Relaxed structures from a DFT study of the reaction Al(C2H5)3* → Al(C2H5)2* + C2H5* on Al-terminated Al3Ti(110) precovered with 6.4 I per nm²

They can include metastable forms and reference structures, such as a clean host or a free molecule. Learned potentials proposed many of the starting structures, and made any amorphous part.

A slab (Al66I9Ti18), relaxed in rev-vdW-DF2 with the first 48 atoms held:
93
Lattice="10.842 0 0 -2.7105 12.9145 0 0 0 27.5" pbc="T T F"
Al 1.355 2.152 6
Al 4.066 2.152 6
Al 6.776 2.152 6
Al 9.487 2.152 6
Al -1.355 6.457 6
Al 1.355 6.457 6
Al 4.066 6.457 6
Al 6.776 6.457 6
Al -1.355 10.762 6
Al 1.355 10.762 6
Al 4.066 10.762 6
Al 6.776 10.762 6
Al 0 0 7.355
Ti 2.711 0 7.355
Al 5.421 0 7.355
Ti 8.132 0 7.355
Ti 0 4.305 7.355
Al 2.71 4.305 7.355
Ti 5.421 4.305 7.355
Al 8.132 4.305 7.355
Al 0 8.61 7.355
Ti 2.711 8.61 7.355
Al 5.421 8.61 7.355
Ti 8.131 8.61 7.355
Al 1.355 2.152 8.71
Al 4.066 2.152 8.71
Al 6.776 2.152 8.71
Al 9.487 2.152 8.71
Al -1.355 6.457 8.71
Al 1.355 6.457 8.71
Al 4.066 6.457 8.71
Al 6.776 6.457 8.71
Al -1.355 10.762 8.71
Al 1.355 10.762 8.71
Al 4.066 10.762 8.71
Al 6.776 10.762 8.71
Ti 0 0 10.066
Al 2.711 0 10.066
Ti 5.421 0 10.066
Al 8.132 0 10.066
Al 0 4.305 10.066
Ti 2.71 4.305 10.066
Al 5.421 4.305 10.066
Ti 8.132 4.305 10.066
Ti 0 8.61 10.066
Al 2.711 8.61 10.066
Ti 5.421 8.61 10.066
Al 8.131 8.61 10.066
Al 1.367 2.169 11.362
Al 4.058 2.17 11.362
Al 6.776 2.182 11.387
Al 9.501 2.152 11.416
Al 1.341 6.446 11.369
Al -1.356 6.457 11.371
Al 4.066 6.458 11.429
Al 6.791 6.468 11.368
Al 1.355 10.732 11.386
Al 4.073 10.743 11.361
Al 6.764 10.745 11.363
Al -1.369 10.763 11.415
Ti 8.143 0.014 12.726
Ti -0.011 12.899 12.728
Ti 0.019 4.273 12.831
Ti 5.445 4.302 12.837
Ti 2.685 8.617 12.835
Ti 8.111 8.641 12.829
Al 2.743 4.304 12.925
Al 8.164 4.282 12.893
Al -0.034 8.636 12.897
Al 5.387 8.614 12.925
Al -2.71 12.912 12.944
Al 5.422 0.003 12.963
Al 6.835 2.023 14.04
Al 1.337 2.144 14.034
Al 4.095 2.135 14.013
Al 6.715 6.395 13.978
Al -1.357 6.46 13.992
Al 1.413 6.526 13.981
Al 4.039 10.786 14.014
Al 6.794 10.769 14.039
Al 1.302 10.894 14.04
Al 9.501 2.089 14.232
Al -1.368 10.82 14.233
Al 4.064 6.46 14.252
I 6.205 3.664 15.974
I 0.223 5.224 15.985
I 7.907 7.685 15.988
I 1.935 9.261 15.976
I 2.74 1.899 16.341
I 5.396 10.995 16.349
I 9.616 1.792 16.823
I -1.481 11.116 16.825
I 4.064 6.459 16.886
